Relaxed point defects in BaInAgSe3 (Cmcm)

Each is one defect in a periodic cell, named by the atoms that it adds and removes. Nearby atoms may have rearranged, and its site needn't be the most stable one. Unless it was free, the lattice is the bulk crystal's, which may come from another functional.

One Ag vacancy (Ag9Ba10In10Se30), relaxed in r2SCAN+rVV10:
59
Lattice="0 0 10.772 -10.55 -6.8319 0 0 -13.6638 21.544" pbc="T T T"
Se -6.403 -5.787 2.693
Ba -4.184 -3.46 2.693
Se -2.098 -1.853 4.967
In -6.325 -6.833 5.368
Se -4.177 -5.018 5.786
Ba -8.448 -10.293 8.079
Se -6.356 -7.818 8.079
Ag -4.239 -6.257 8.079
Ag -8.459 -6.228 8.079
Ba -2.102 -3.461 8.079
Se 0 -0.987 8.079
Se 0 -4.966 10.343
Se -4.177 -5.018 10.372
In -2.029 -6.884 10.846
In -6.325 -6.833 10.79
Se -8.452 -8.685 11.191
Se -4.261 -8.706 11.208
Se -2.098 -1.853 11.191
Se -8.52 -12.806 13.465
Ba -6.366 -10.292 13.465
Ag -8.485 -7.405 13.465
Ag -4.286 -7.32 13.465
Se -2.03 -5.974 13.465
Ba 0 -3.461 13.465
Se -8.452 -8.685 15.739
Se -4.261 -8.706 15.722
Se 0 -8.718 15.751
In -8.521 -13.716 16.084
In -2.029 -6.884 16.084
Se -6.373 -11.85 16.558
Se -2.128 -11.803 16.564
Se 0 -4.966 16.587
Se -4.194 -14.65 18.851
Se -8.415 -14.644 18.851
Ag -6.311 -13.089 18.851
Ag -2.091 -13.06 18.851
Ba -4.236 -10.259 18.851
Ba 0 -10.223 18.851
Se -2.135 -7.812 18.851
Ag 0 -6.3 18.851
Se -8.422 -18.635 21.138
Se -6.373 -11.85 21.144
Se -2.128 -11.803 21.138
In -8.521 -13.716 21.617
In -4.225 -13.665 21.562
In 0 -13.646 21.561
Se -6.289 -15.538 21.98
Se 0 -8.718 21.951
Ba -8.472 -16.896 24.237
Ag -6.264 -14.152 24.237
Ag -2.065 -14.237 24.237
Se -4.147 -12.619 24.237
Se 0 -12.596 24.237
Ba -2.078 -10.064 24.237
Se -6.289 -15.538 26.494
In -4.225 -13.665 26.912
In 0 -13.646 26.913
Se -8.422 -18.635 27.336
Ba -6.314 -17.091 29.623
